Relaxed point defects in InTeNd2 (R-3m)

Each is one defect in a periodic cell, named by the atoms that it adds and removes. Nearby atoms may have rearranged, and its site needn't be the most stable one. Unless it was free, the lattice is the bulk crystal's, which may come from another functional.

One In vacancy (In11Nd24Te12), relaxed in r2SCAN+rVV10:
47
Lattice="-8.5896 2.4796 -8.0038 -2.1474 -8.6786 -8.0038 8.5896 4.9592 32.0153" pbc="T T T"
Nd -6.453 -6.211 -10.014
Nd -8.606 -2.482 -10.014
In -4.284 -4.978 -8.004
In -6.453 -1.221 -8.004
Nd -6.416 -3.704 -5.989
Te -2.141 -6.208 -4.046
Te -4.263 -2.461 -3.981
Te -6.447 1.249 -4.046
Nd -4.288 -4.978 -2.043
Nd -6.455 -1.225 -2.043
Nd -2.131 -1.23 -1.925
In -2.187 -3.741 0.016
In -4.333 -0.023 0.016
Nd -0.007 -2.436 1.929
Nd -2.113 1.212 1.929
Nd -4.322 -2.495 2.062
Te 0.008 -4.92 3.951
Te -2.139 -1.235 3.96
Te -4.257 2.467 3.951
Nd 0.003 0.002 5.935
Nd -2.13 -3.708 5.95
Nd -4.276 0.009 5.95
In -4.274 -2.468 7.991
In -0.022 -2.442 8.004
In -2.126 1.202 8.004
In 2.127 1.228 8.016
Nd -2.15 -1.241 10.073
Nd 2.128 -1.249 10.058
Nd -0.018 2.468 10.058
Te -0.008 -0.005 12.048
Te 2.109 -3.707 12.056
Te -2.156 3.68 12.056
Nd 2.174 1.255 13.946
Nd -0.035 -2.452 14.079
Nd -2.14 1.196 14.079
In 2.186 -1.216 15.991
In 0.039 2.501 15.991
In 4.295 2.48 16.008
Nd -0.016 -0.009 17.933
Nd 4.308 -0.015 18.051
Nd 2.141 3.738 18.051
Te 2.115 1.221 19.989
Te 4.299 -2.489 20.053
Te -0.006 4.968 20.053
Nd 4.269 2.465 21.996
Nd 6.458 1.243 26.022
Nd 4.305 4.972 26.022
